Relaxed point defects in Ca2Bi10O17 (P1)

Each is one defect in a periodic cell, named by the atoms that it adds and removes. Nearby atoms may have rearranged, and its site needn't be the most stable one. Unless it was free, the lattice is the bulk crystal's, which may come from another functional.

One interstitial Bi atom (Bi31Ca6O51, charge +3), loosely relaxed in r2SCAN+rVV10:
88
Lattice="9.9387 -5.7323 0.0359 2.6746 6.1172 9.3609 0.6345 -8.1273 9.5864" pbc="T T T"
O 1.817 -1.28 0.793
O 6.904 -3.979 0.866
O 9.772 -4.943 2.099
Bi 7.636 -4.269 2.792
Bi 1.562 -0.978 2.911
Bi 3.541 -4.11 3.333
Bi 5.448 -0.989 3.305
O 5.893 -3.006 3.546
O 3.484 -1.648 3.693
Bi 7.864 -2.513 5.849
O 1.314 -1.124 5.806
Bi 5.64 -6.075 6.028
O 9.004 -7.978 6.063
Bi 0.834 -3.419 6.099
Bi 3.02 0.257 6.06
O 6.126 -1.317 6.178
O 8.581 -0.311 6.34
Bi 2.243 3.582 6.333
O 6.437 -4.038 6.49
Bi 6.805 0.906 6.509
Bi 9.511 -5.803 6.608
Bi 7.315 -9.148 6.659
Bi 4.53 -2.794 6.651
O 4.026 2.513 6.725
Bi 2.281 -6.74 6.759
O 11.331 -4.326 6.879
O 3.939 -5.232 7.053
O 6.838 -6.985 7.474
O 3.49 -0.925 7.669
O 8.626 -2.895 7.845
O 1.28 -3.632 8.158
Bi 9.766 -0.941 8.409
O 11.71 -1.923 8.47
O 6.15 0.837 8.489
O 7.882 -9.376 8.627
O 9.731 -6.113 8.636
O 5.029 -2.918 8.642
O 2.206 -6.746 8.824
Ca 10.93 -4.007 9.275
Ca 6.182 -10.634 9.404
Ca 3.48 -4.471 9.357
Bi 7.106 -3.698 9.387
Ca 12.566 0.253 9.365
Bi 4.812 2.745 9.385
Bi 9.822 -10.46 9.609
Ca 7.737 -7.28 9.615
Ca 4.794 -0.84 9.604
Bi 11.484 -7.233 9.751
Bi 4.105 -7.788 9.851
O 2.817 0.535 10.044
Bi 7.891 0.594 10.152
O 5.204 -5.769 10.268
O 6.985 -1.699 10.332
O 9.627 -8.485 10.444
O 9.025 -3.918 10.41
O 10.269 -0.622 10.577
O 6.667 2.473 10.632
O 1.765 -4.681 10.737
O 5.934 -8.819 10.797
O 3.421 -2.386 10.822
O 11.245 -3.435 11.703
O 7.843 -6.497 11.795
O 10.788 -6.47 11.782
O 5.179 0.195 11.777
O 3.387 -7.295 11.857
O 4.171 2.758 11.983
O 6.805 -3.954 12.071
Bi 2.979 0.902 12.11
O 9.37 -10.561 12.244
Bi 5.649 -5.75 12.328
Bi 9.029 -4.687 12.308
O 7.89 0.363 12.271
Bi 10.755 -1.54 12.405
Bi 9.545 -8.16 12.547
Bi 1.624 -5.635 12.532
Bi 6.843 -1.672 12.486
Bi 3.403 -2.486 12.894
O 8.878 -2.26 13.049
O 3.969 -4.485 13.137
O 11.423 -8.936 13.374
Bi 10.813 -6.507 15.566
O 11.73 -4.499 15.671
Bi 6.206 -3.902 15.731
O 6.743 -1.73 15.687
O 4.39 -2.899 16.161
O 9.106 -5.741 16.59
O 11.744 -7.412 17.196
O 6.801 -4.144 17.734

One interstitial Bi atom (Bi31Ca6O51, charge +4, atomic moments summing to 0.9 μB), loosely relaxed in r2SCAN+rVV10:
88
Lattice="9.9387 -5.7323 0.0359 2.6746 6.1172 9.3609 0.6345 -8.1273 9.5864" pbc="T T T"
O 1.841 -1.264 0.784
O 6.89 -3.993 0.884
O 9.769 -4.942 2.101
Bi 7.628 -4.281 2.808
Bi 1.571 -0.946 2.899
Bi 3.501 -4.079 3.344
Bi 5.459 -1.012 3.306
O 5.864 -3.041 3.574
O 3.485 -1.643 3.703
O 1.327 -1.13 5.81
Bi 7.922 -2.526 5.901
Bi 5.662 -6.071 6.041
O 9.008 -7.981 6.057
Bi 0.845 -3.417 6.093
Bi 3.036 0.242 6.073
O 6.178 -1.342 6.202
O 8.616 -0.328 6.321
Bi 2.253 3.595 6.321
Bi 6.836 0.898 6.506
Bi 9.516 -5.82 6.586
O 6.508 -4.06 6.601
Bi 4.597 -2.811 6.643
Bi 7.316 -9.15 6.659
Bi 2.288 -6.734 6.745
O 4.03 2.516 6.739
O 11.337 -4.329 6.852
O 3.955 -5.225 7.05
O 6.813 -7.029 7.491
O 3.524 -0.992 7.657
O 8.645 -2.836 7.925
O 1.275 -3.621 8.163
O 11.677 -1.896 8.449
Bi 9.769 -0.86 8.415
O 6.16 0.845 8.483
O 7.891 -9.388 8.626
O 9.712 -6.109 8.62
O 5.089 -2.933 8.678
O 2.239 -6.737 8.814
Ca 10.903 -3.998 9.193
Bi 4.813 2.764 9.349
Ca 2.655 5.998 9.319
Ca 6.189 -10.646 9.401
Ca 3.46 -4.485 9.35
Bi 7.08 -3.642 9.437
Bi 9.819 -10.462 9.578
Ca 7.731 -7.29 9.619
Ca 4.78 -0.817 9.607
Bi 11.451 -7.234 9.74
Bi 4.129 -7.795 9.829
O 2.797 0.561 9.993
O 5.251 -5.742 10.231
Bi 7.861 0.6 10.185
O 9.018 -3.959 10.424
O 6.962 -1.681 10.364
O 9.623 -8.497 10.452
O 10.26 -0.638 10.597
O 6.641 2.477 10.642
O 1.75 -4.681 10.735
O 5.944 -8.832 10.801
O 3.404 -2.378 10.794
O 11.115 -3.494 11.645
O 3.415 -7.269 11.828
O 7.835 -6.514 11.809
O 10.765 -6.464 11.794
O 5.111 0.209 11.784
O 6.811 -3.956 12.022
O 4.098 2.794 11.993
Bi 2.952 0.916 12.056
O 9.358 -10.571 12.302
Bi 5.627 -5.746 12.308
O 7.825 0.359 12.311
Bi 9.011 -4.745 12.352
Bi 10.743 -1.572 12.397
Bi 1.62 -5.632 12.528
Bi 6.835 -1.684 12.53
Bi 9.542 -8.196 12.56
Bi 3.391 -2.469 12.868
O 3.992 -4.454 13.14
O 8.862 -2.268 13.053
O 11.427 -8.95 13.359
Bi 10.844 -6.491 15.549
O 6.745 -1.72 15.63
O 11.748 -4.495 15.669
Bi 6.208 -3.899 15.72
O 4.404 -2.892 16.18
O 9.125 -5.761 16.585
O 11.782 -7.374 17.185
O 6.818 -4.13 17.721

One interstitial Bi atom (Bi31Ca6O51, charge +2, atomic moments summing to 0.8 μB), loosely relaxed in r2SCAN+rVV10:
88
Lattice="9.9387 -5.7323 0.0359 2.6746 6.1172 9.3609 0.6345 -8.1273 9.5864" pbc="T T T"
O 6.993 -4.018 0.839
O 1.844 -1.275 0.809
O 9.776 -4.981 2.127
Bi 7.655 -4.264 2.792
Bi 1.574 -0.995 2.92
Bi 3.598 -4.142 3.266
Bi 5.445 -0.978 3.293
O 5.921 -2.99 3.498
O 3.495 -1.637 3.727
Bi 7.777 -2.525 5.819
O 1.314 -1.095 5.861
Bi 5.605 -6.079 6.042
O 8.985 -7.925 6.141
Bi 0.82 -3.366 6.094
O 6.05 -1.304 6.087
Bi 3.029 0.32 6.054
O 8.517 -0.292 6.251
Bi 2.283 3.576 6.434
O 6.351 -4.022 6.454
Bi 6.772 0.935 6.5
Bi 7.283 -9.109 6.683
Bi 9.533 -5.753 6.663
Bi 4.466 -2.759 6.654
O 4.121 2.46 6.723
Bi 2.235 -6.745 6.759
O 11.34 -4.317 6.966
O 3.902 -5.241 7.051
O 6.754 -6.987 7.539
O 3.558 -0.844 7.649
O 8.448 -2.846 7.856
O 1.282 -3.637 8.143
Bi 9.817 -0.972 8.076
O 6.229 0.794 8.482
O 7.87 -9.401 8.639
O 4.997 -2.897 8.638
O 12.025 -1.956 8.592
O 9.71 -6.094 8.684
O 2.19 -6.761 8.826
Ca 3.47 -4.477 9.349
Ca 6.18 -10.702 9.426
Ca 10.975 -3.909 9.368
Bi 7.072 -3.699 9.416
Ca 12.526 0.232 9.374
Bi 4.811 2.764 9.374
Bi 9.827 -10.469 9.601
Ca 7.729 -7.298 9.631
Ca 4.808 -0.809 9.619
Bi 4.101 -7.801 9.839
Bi 11.476 -7.202 9.778
Bi 8.073 0.416 10.088
O 2.821 0.544 10.089
O 5.191 -5.773 10.274
O 9.639 -8.493 10.447
O 9.005 -3.935 10.418
O 6.952 -1.715 10.367
O 10.181 -0.742 10.508
O 6.668 2.459 10.603
O 1.771 -4.707 10.738
O 5.928 -8.833 10.777
O 3.408 -2.374 10.826
O 7.836 -6.519 11.806
O 10.795 -6.493 11.8
O 11.236 -3.434 11.75
O 3.392 -7.303 11.861
O 5.154 0.153 11.854
O 4.178 2.747 11.988
O 6.798 -3.972 12.114
O 9.392 -10.57 12.244
Bi 2.991 0.914 12.158
Bi 5.632 -5.766 12.331
Bi 9.003 -4.689 12.321
O 7.927 0.303 12.27
Bi 10.704 -1.523 12.382
Bi 1.653 -5.646 12.543
Bi 6.825 -1.662 12.526
Bi 9.545 -8.182 12.557
Bi 3.398 -2.497 12.897
O 3.951 -4.501 13.065
O 8.859 -2.292 13.073
O 11.424 -8.96 13.372
Bi 10.817 -6.426 15.508
O 11.699 -4.438 15.613
O 6.716 -1.712 15.638
Bi 6.236 -3.896 15.718
O 4.426 -2.896 16.141
O 9.097 -5.716 16.55
O 11.819 -7.267 17.128
O 6.818 -4.114 17.728

O in place of one Ca atom (Bi30Ca5O52, charge +2, atomic moments summing to 1.8 μB), loosely relaxed in r2SCAN+rVV10:
87
Lattice="9.9387 -5.7323 0.0359 2.6746 6.1172 9.3609 0.6345 -8.1273 9.5864" pbc="T T T"
O 1.701 -1.241 0.831
O 9.816 -5.075 2.411
O 5.845 -2.985 2.507
Bi 7.676 -4.237 2.698
Bi 3.85 -4.299 2.948
Bi 1.635 -1.015 2.954
Bi 5.469 -1.022 3.103
O 8.695 -2.422 3.257
O 3.589 -1.71 3.663
O 8.914 -8.047 5.913
O 6.234 -1.342 5.851
Bi 8.055 -2.441 5.997
Bi 2.953 0.555 6.046
Bi 5.49 -6.138 6.114
Bi 0.907 -3.312 6.13
O 1.298 -1.114 6.163
O 6.475 -4.022 6.33
Bi 6.8 0.884 6.504
Bi 7.312 -9.306 6.724
Bi 2.145 -6.645 6.703
Bi 9.49 -5.684 6.671
Bi 4.648 -2.679 6.686
Bi 11.742 -1.884 6.688
O 3.69 2.633 6.672
O 9.357 -10.618 6.922
O 11.144 -4.268 6.927
O 3.835 -5.231 7.175
O 6.61 -7.274 7.471
O 3.954 -0.529 7.485
O 8.412 -2.326 8.124
O 1.418 -3.334 8.182
O 6.712 0.224 8.438
O 1.816 -6.632 8.733
O 9.281 -6.108 8.66
O 5.123 -2.888 8.682
O 7.788 -9.446 8.771
O 2.241 3.74 8.86
Bi 9.813 -10.313 9.306
Bi 8.533 -0.458 9.384
Ca 3.427 -4.302 9.471
Bi 7.316 -3.768 9.525
Ca 12.286 0.455 9.503
Bi 4.509 2.814 9.477
Ca 6.183 -10.945 9.574
Ca 7.546 -7.331 9.625
Ca 4.886 -0.784 9.611
Bi 11.285 -6.752 9.727
O 11.12 -2.398 9.737
Bi 3.985 -7.771 9.764
O 2.943 0.729 10.123
O 8.441 -12.061 10.179
O 5.196 -5.866 10.167
O 7.065 -1.764 10.335
O 6.419 2.33 10.312
O 9.688 -8.408 10.409
O 10.79 -1.288 10.538
O 5.726 -8.779 10.62
O 1.544 -4.802 10.746
O 9.156 -3.716 10.671
O 3.114 -2.177 10.682
O 8.117 0.256 11.737
O 3.342 -7.315 11.847
O 7.783 -6.484 11.753
O 10.695 -6.272 11.809
O 6.635 -3.866 11.892
O 5.286 -0.042 11.903
O 4.155 2.695 11.853
Bi 5.64 -5.721 12.222
Bi 3.062 0.865 12.198
Bi 9.091 -4.767 12.41
O 3.776 -4.519 12.439
Bi 7.001 -1.54 12.465
Bi 9.604 -8.223 12.552
Bi 1.699 -5.678 12.595
Bi 3.499 -2.483 12.714
O 11.25 -3.646 12.823
Bi 10.896 -1.632 12.963
O 11.528 -8.725 13.485
O 8.972 -2.099 13.554
O 9.198 -8.256 15.408
Bi 5.941 -3.908 15.727
Bi 10.831 -6.754 15.761
O 6.557 -1.738 15.754
O 4.115 -2.843 16.043
O 9.156 -5.885 16.756
O 11.503 -8.038 17.256
O 6.636 -4.212 17.671

O in place of one Ca atom (Bi30Ca5O52, charge -2), relaxed in r2SCAN+rVV10:
87
Lattice="9.9387 -5.7323 0.0359 2.6746 6.1172 9.3609 0.6345 -8.1273 9.5864" pbc="T T T"
O 6.933 -4.239 0.675
O 1.881 -1.264 0.907
O 9.74 -5.173 2.655
Bi 7.43 -4.308 2.731
Bi 3.591 -4.274 2.999
Bi 1.597 -1.053 2.995
Bi 5.463 -1.035 3.236
O 5.783 -3.088 3.413
O 3.531 -1.593 3.826
O 9.551 -5.109 4.155
Bi 5.652 -6.062 5.999
Bi 8.233 -2.449 6.002
O 6.397 -1.363 5.978
Bi 2.913 0.714 6.014
O 8.94 -7.989 6.051
Bi 0.828 -3.355 6.098
O 1.395 -1.189 6.311
O 8.693 -0.239 6.31
O 6.589 -3.975 6.489
Bi 4.691 -2.637 6.478
Bi 6.812 0.831 6.548
O 3.95 2.677 6.477
Bi 7.295 -9.289 6.643
Bi 2.247 -6.676 6.667
Bi 9.558 -5.771 6.69
Bi 2.048 4.259 6.801
O 3.955 -5.097 6.868
O 11.212 -4.311 7.213
O 4.137 -0.408 7.253
O 6.59 -7.099 7.525
O 1.255 -3.694 8.137
O 8.65 -2.676 8.055
O 4.999 -2.803 8.52
O 7.778 -9.503 8.635
O 6.575 0.708 8.575
O 2.415 -6.655 8.703
O 9.401 -6.204 8.738
O 2.497 3.818 8.74
Ca 3.436 -4.422 9.245
Bi 7.091 -3.746 9.177
Bi 4.554 2.931 9.297
Ca 6.039 -10.903 9.364
Ca 10.775 -3.404 9.47
Ca 4.842 -0.705 9.489
Bi 9.795 -10.582 9.569
Ca 7.564 -7.4 9.606
Bi 8.639 -0.147 9.592
Bi 11.279 -7.045 9.655
Bi 3.959 -7.861 9.798
O 2.641 0.672 10.026
O 5.23 -5.74 10.223
O 6.929 -1.855 10.24
O 9.636 -8.543 10.36
O 8.842 -4.066 10.501
O 10.209 -1.307 10.533
O 6.457 2.72 10.549
O 5.93 -8.902 10.747
O 1.734 -4.857 10.663
O 3.287 -2.322 10.653
O 10.685 -6.513 11.729
O 5.072 0.066 11.701
O 7.935 0.255 11.681
O 7.778 -6.603 11.829
O 3.311 -7.28 11.874
O 9.236 -10.639 12.043
O 11.105 -3.564 11.997
O 4.052 2.68 12.018
Bi 2.908 0.843 12.107
Bi 5.58 -5.83 12.278
Bi 8.923 -4.75 12.403
Bi 6.897 -1.628 12.366
Bi 9.495 -8.249 12.45
O 6.722 -4.009 12.47
Bi 10.763 -1.564 12.504
Bi 1.757 -5.581 12.583
O 3.842 -4.53 12.736
Bi 3.421 -2.485 12.709
O 8.859 -2.238 13.158
O 11.437 -8.939 13.263
Bi 10.803 -6.594 15.44
O 6.707 -1.625 15.426
O 11.725 -4.528 15.627
Bi 6.194 -3.929 15.578
O 4.433 -2.783 15.746
O 9.139 -5.708 16.493
O 12.114 -7.429 16.809
O 6.659 -4.011 17.645

O in place of one Ca atom (Bi30Ca5O52, charge -4), loosely relaxed in r2SCAN+rVV10:
87
Lattice="9.9387 -5.7323 0.0359 2.6746 6.1172 9.3609 0.6345 -8.1273 9.5864" pbc="T T T"
O 6.978 -4.166 0.751
O 1.794 -1.183 0.931
O 9.805 -4.874 2.264
Bi 7.567 -4.282 2.753
Bi 3.72 -4.22 3.134
Bi 1.549 -0.729 3.149
Bi 5.442 -0.977 3.303
O 5.806 -3.01 3.405
O 3.502 -1.425 3.966
O 1.29 0.851 4.757
O 8.485 -0.154 5.905
Bi 7.933 -2.44 5.964
O 8.894 -8.022 6.139
Bi 5.483 -6.116 6.138
Bi 0.776 -3.416 6.139
O 6.138 -1.297 6.128
Bi 3.018 0.411 6.144
O 1.357 -1.283 6.394
O 6.493 -4.043 6.472
Bi 6.79 0.971 6.597
O 3.697 2.621 6.632
Bi 7.285 -9.389 6.686
Bi 9.662 -5.666 6.672
Bi 2.093 -6.669 6.813
Bi 4.574 -2.694 6.794
Bi 11.701 -2.235 7.157
O 3.857 -5.274 7.26
O 6.469 -7.247 7.538
O 11.406 -4.513 7.471
O 3.729 -0.86 7.793
O 10.704 0.268 7.947
O 8.59 -2.492 7.952
O 1.36 -3.707 8.139
O 6.667 0.649 8.602
O 7.693 -9.485 8.712
O 9.304 -6.062 8.699
O 5.233 -2.923 8.74
O 1.991 -6.884 8.854
O 2.41 3.725 9.019
Ca 5.997 -10.882 9.432
Bi 7.454 -3.694 9.405
Ca 3.534 -4.305 9.482
Bi 9.867 -10.391 9.607
Ca 7.579 -7.356 9.56
Bi 11.412 -6.648 9.598
Bi 8.811 -0.132 9.639
Ca 12.332 0.191 9.579
Bi 4.465 2.869 9.612
Ca 4.993 -0.77 9.674
Bi 3.975 -7.832 9.828
O 5.226 -5.815 10.23
O 2.947 0.689 10.182
O 9.705 -8.369 10.317
O 7.118 -1.747 10.341
O 9.254 -3.637 10.614
O 6.483 2.724 10.646
O 1.756 -4.706 10.7
O 3.253 -2.171 10.719
O 5.801 -8.847 10.799
O 10.51 -0.646 10.927
O 7.839 -6.461 11.692
O 10.701 -6.237 11.708
O 7.996 0.393 11.848
O 3.335 -7.205 11.866
O 5.241 0.021 11.933
O 4.096 2.653 11.949
O 9.209 -10.455 12.128
O 6.786 -3.903 12.094
Bi 3.005 0.852 12.248
Bi 5.694 -5.72 12.262
Bi 9.552 -8.102 12.413
Bi 9.115 -4.659 12.365
Bi 6.991 -1.528 12.459
Bi 1.648 -5.54 12.62
O 11.223 -3.55 12.643
O 3.887 -4.483 12.681
Bi 3.497 -2.445 12.774
Bi 10.913 -1.506 12.823
O 11.47 -8.632 13.378
O 8.977 -2.029 13.41
O 6.472 -1.66 15.528
Bi 5.799 -3.877 15.713
Bi 10.862 -6.848 15.798
O 11.779 -4.603 15.922
O 4.026 -2.771 16.048
O 9.151 -5.788 16.581
O 6.617 -4.091 17.636

O in place of one Ca atom (Bi30Ca5O52, charge +1, atomic moments summing to 0.9 μB), loosely relaxed in r2SCAN+rVV10:
87
Lattice="9.9387 -5.7323 0.0359 2.6746 6.1172 9.3609 0.6345 -8.1273 9.5864" pbc="T T T"
O 7.556 -4.22 0.673
O 1.689 -1.25 0.832
O 9.796 -5.077 2.403
O 5.851 -2.964 2.63
Bi 7.629 -4.284 2.766
Bi 3.808 -4.247 2.974
Bi 1.615 -1.011 2.957
Bi 5.448 -0.991 3.15
O 3.566 -1.711 3.691
O 8.863 -8.02 5.871
O 6.221 -1.322 5.908
Bi 8.046 -2.419 6.029
Bi 2.944 0.56 6.049
Bi 5.514 -6.115 6.108
Bi 0.837 -3.349 6.084
O 1.281 -1.129 6.155
O 6.465 -4.005 6.362
Bi 6.823 0.917 6.539
O 3.696 2.642 6.65
Bi 1.825 3.878 6.614
O 9.232 -10.609 6.728
Bi 7.283 -9.336 6.729
Bi 2.163 -6.663 6.718
Bi 9.486 -5.688 6.674
Bi 4.629 -2.663 6.684
O 11.147 -4.268 6.929
O 3.85 -5.234 7.156
O 6.603 -7.223 7.485
O 3.927 -0.523 7.51
O 1.392 -3.445 8.122
O 8.407 -2.299 8.122
O 6.725 0.316 8.502
O 7.781 -9.445 8.745
O 9.302 -6.12 8.662
O 5.125 -2.868 8.674
O 1.92 -6.74 8.755
O 2.238 3.78 8.823
Bi 9.864 -10.338 9.365
Ca 3.439 -4.307 9.419
Bi 4.556 2.822 9.446
Bi 7.319 -3.751 9.519
Bi 8.556 -0.381 9.463
Ca 12.249 0.471 9.512
Ca 6.255 -10.955 9.621
Ca 7.569 -7.351 9.613
Ca 4.887 -0.784 9.624
Bi 11.318 -6.751 9.738
O 11.13 -2.406 9.693
Bi 3.99 -7.787 9.78
O 5.139 -5.83 10.193
O 2.917 0.685 10.166
O 7.081 -1.752 10.337
O 9.707 -8.429 10.415
O 6.452 2.441 10.36
O 10.746 -1.313 10.483
O 9.169 -3.747 10.637
O 5.772 -8.775 10.667
O 3.153 -2.227 10.694
O 1.677 -4.818 10.762
O 7.782 -6.474 11.73
O 8.126 0.259 11.718
O 10.701 -6.289 11.809
O 3.353 -7.34 11.865
O 6.628 -3.85 11.878
O 5.293 -0.011 11.871
O 4.187 2.676 11.905
Bi 5.64 -5.713 12.233
Bi 3.072 0.849 12.223
Bi 9.103 -4.777 12.387
Bi 9.579 -8.243 12.539
Bi 6.985 -1.533 12.465
Bi 1.671 -5.667 12.605
O 9.362 -10.552 12.668
O 3.825 -4.522 12.734
Bi 3.483 -2.478 12.747
O 11.254 -3.646 12.778
Bi 10.881 -1.641 12.951
O 11.498 -8.737 13.479
O 8.949 -2.127 13.48
O 9.191 -8.259 15.453
Bi 10.847 -6.696 15.692
Bi 5.963 -3.922 15.681
O 6.564 -1.738 15.689
O 4.139 -2.847 15.948
O 9.174 -5.849 16.729
O 11.604 -7.947 17.172
O 6.637 -4.188 17.641

O in place of one Ca atom (Bi30Ca5O52, charge -1, atomic moments summing to 0.9 μB), loosely relaxed in r2SCAN+rVV10:
87
Lattice="9.9387 -5.7323 0.0359 2.6746 6.1172 9.3609 0.6345 -8.1273 9.5864" pbc="T T T"
O 6.924 -4.246 0.656
O 1.863 -1.25 0.953
O 9.738 -5.204 2.655
Bi 7.43 -4.327 2.708
Bi 3.589 -4.287 2.992
Bi 1.571 -1.081 3.065
Bi 5.456 -1.067 3.243
O 5.772 -3.107 3.377
O 3.538 -1.587 3.86
O 9.546 -5.125 4.154
O 6.38 -1.35 5.864
Bi 5.681 -6.022 5.981
Bi 8.231 -2.431 5.991
Bi 2.937 0.741 6.021
O 8.966 -7.982 6.103
Bi 0.841 -3.361 6.115
O 1.422 -1.18 6.304
O 8.687 -0.242 6.362
O 6.59 -3.944 6.493
Bi 4.678 -2.612 6.47
Bi 6.807 0.833 6.54
O 3.999 2.696 6.521
Bi 7.296 -9.259 6.652
Bi 2.299 -6.693 6.656
Bi 9.581 -5.762 6.689
Bi 2.071 4.276 6.821
O 3.966 -5.096 6.865
O 11.232 -4.285 7.205
O 4.167 -0.4 7.243
O 6.609 -7.065 7.508
O 8.637 -2.68 8.049
O 1.275 -3.733 8.144
O 5 -2.791 8.511
O 6.561 0.751 8.571
O 7.741 -9.482 8.658
O 2.557 -6.749 8.715
O 9.434 -6.162 8.747
O 2.498 3.822 8.765
Bi 7.077 -3.734 9.151
Ca 6.02 -10.925 9.338
Ca 3.443 -4.419 9.252
Bi 4.54 2.944 9.306
Ca 10.744 -3.419 9.459
Ca 4.84 -0.696 9.49
Bi 9.749 -10.575 9.578
Ca 7.572 -7.352 9.591
Bi 11.294 -7.049 9.65
Bi 8.624 -0.153 9.574
Bi 3.947 -7.9 9.915
O 2.661 0.659 10.018
O 5.215 -5.861 10.222
O 6.913 -1.853 10.226
O 9.635 -8.535 10.357
O 8.799 -4.054 10.512
O 10.195 -1.305 10.522
O 1.722 -4.951 10.621
O 3.288 -2.35 10.644
O 6.45 2.744 10.557
O 5.822 -8.861 10.701
O 10.7 -6.515 11.725
O 5.066 0.058 11.71
O 7.92 0.257 11.675
O 7.77 -6.615 11.832
O 3.303 -7.309 11.932
O 9.217 -10.645 12.011
O 11.089 -3.581 11.961
O 4.036 2.69 11.99
Bi 2.898 0.841 12.103
Bi 5.588 -5.861 12.312
Bi 9.503 -8.234 12.446
Bi 8.92 -4.743 12.408
Bi 6.894 -1.627 12.354
O 6.695 -4.039 12.524
Bi 10.758 -1.581 12.484
Bi 1.736 -5.586 12.573
O 3.832 -4.566 12.677
Bi 3.433 -2.513 12.695
O 8.855 -2.254 13.141
O 11.442 -8.965 13.231
O 6.732 -1.605 15.365
Bi 10.807 -6.58 15.462
O 11.718 -4.522 15.648
Bi 6.234 -3.9 15.611
O 4.458 -2.775 15.73
O 9.118 -5.691 16.484
O 12.144 -7.411 16.819
O 6.643 -3.861 17.716

O in place of one Ca atom (Bi30Ca5O52, charge -3, atomic moments summing to 0.9 μB), loosely relaxed in r2SCAN+rVV10:
87
Lattice="9.9387 -5.7323 0.0359 2.6746 6.1172 9.3609 0.6345 -8.1273 9.5864" pbc="T T T"
O 7.013 -4.169 0.751
O 1.789 -1.187 0.967
O 9.815 -4.895 2.25
Bi 7.57 -4.324 2.759
Bi 3.748 -4.21 3.138
Bi 1.577 -0.726 3.132
Bi 5.453 -0.974 3.293
O 5.834 -3.007 3.372
O 3.519 -1.431 3.941
O 1.263 1.153 4.674
O 8.493 -0.147 5.912
Bi 7.95 -2.435 5.978
Bi 5.483 -6.114 6.139
Bi 0.768 -3.38 6.132
O 6.149 -1.293 6.116
O 8.892 -8 6.177
O 1.332 -1.183 6.168
Bi 3.014 0.44 6.158
O 6.482 -4.036 6.467
Bi 6.791 0.958 6.609
Bi 7.279 -9.362 6.699
Bi 9.631 -5.625 6.717
O 3.739 2.597 6.667
Bi 2.098 -6.696 6.783
Bi 4.588 -2.681 6.777
Bi 11.746 -2.183 7.106
O 3.834 -5.273 7.241
O 11.395 -4.502 7.449
O 6.458 -7.251 7.549
O 3.748 -0.805 7.761
O 8.577 -2.485 7.977
O 1.326 -3.584 8.15
O 6.688 0.637 8.618
O 7.696 -9.478 8.729
O 9.308 -6.086 8.712
O 5.226 -2.895 8.733
O 1.99 -6.931 8.817
O 2.431 3.753 8.984
Ca 6.001 -10.897 9.448
Bi 7.447 -3.685 9.429
Bi 9.821 -10.362 9.529
Ca 3.571 -4.311 9.458
Ca 7.557 -7.348 9.582
Bi 8.808 -0.146 9.634
Ca 12.316 0.199 9.568
Bi 4.446 2.87 9.621
Bi 11.401 -6.68 9.686
Ca 4.989 -0.757 9.683
Bi 3.98 -7.851 9.801
O 5.243 -5.818 10.215
O 2.931 0.67 10.232
O 9.67 -8.39 10.361
O 7.126 -1.741 10.356
O 1.759 -4.74 10.628
O 9.242 -3.671 10.648
O 6.469 2.725 10.648
O 3.238 -2.201 10.722
O 5.805 -8.846 10.791
O 10.512 -0.655 10.938
O 7.829 -6.469 11.716
O 3.344 -7.197 11.833
O 10.709 -6.308 11.797
O 8.005 0.403 11.84
O 5.246 0.028 11.954
O 4.07 2.693 11.982
O 6.749 -3.899 12.127
O 9.304 -10.515 12.205
Bi 5.688 -5.74 12.255
Bi 3.032 0.862 12.296
Bi 9.098 -4.687 12.404
Bi 9.522 -8.165 12.46
Bi 1.66 -5.568 12.523
Bi 6.998 -1.523 12.476
O 3.836 -4.524 12.671
O 11.203 -3.592 12.679
Bi 3.444 -2.488 12.781
Bi 10.931 -1.538 12.821
O 11.441 -8.856 13.333
O 8.99 -2.007 13.437
O 6.482 -1.684 15.531
Bi 5.842 -3.898 15.722
Bi 10.852 -6.808 15.788
O 11.795 -4.589 15.97
O 4.032 -2.82 15.966
O 9.149 -5.777 16.59
O 11.364 -7.842 17.492
O 6.599 -4.069 17.675
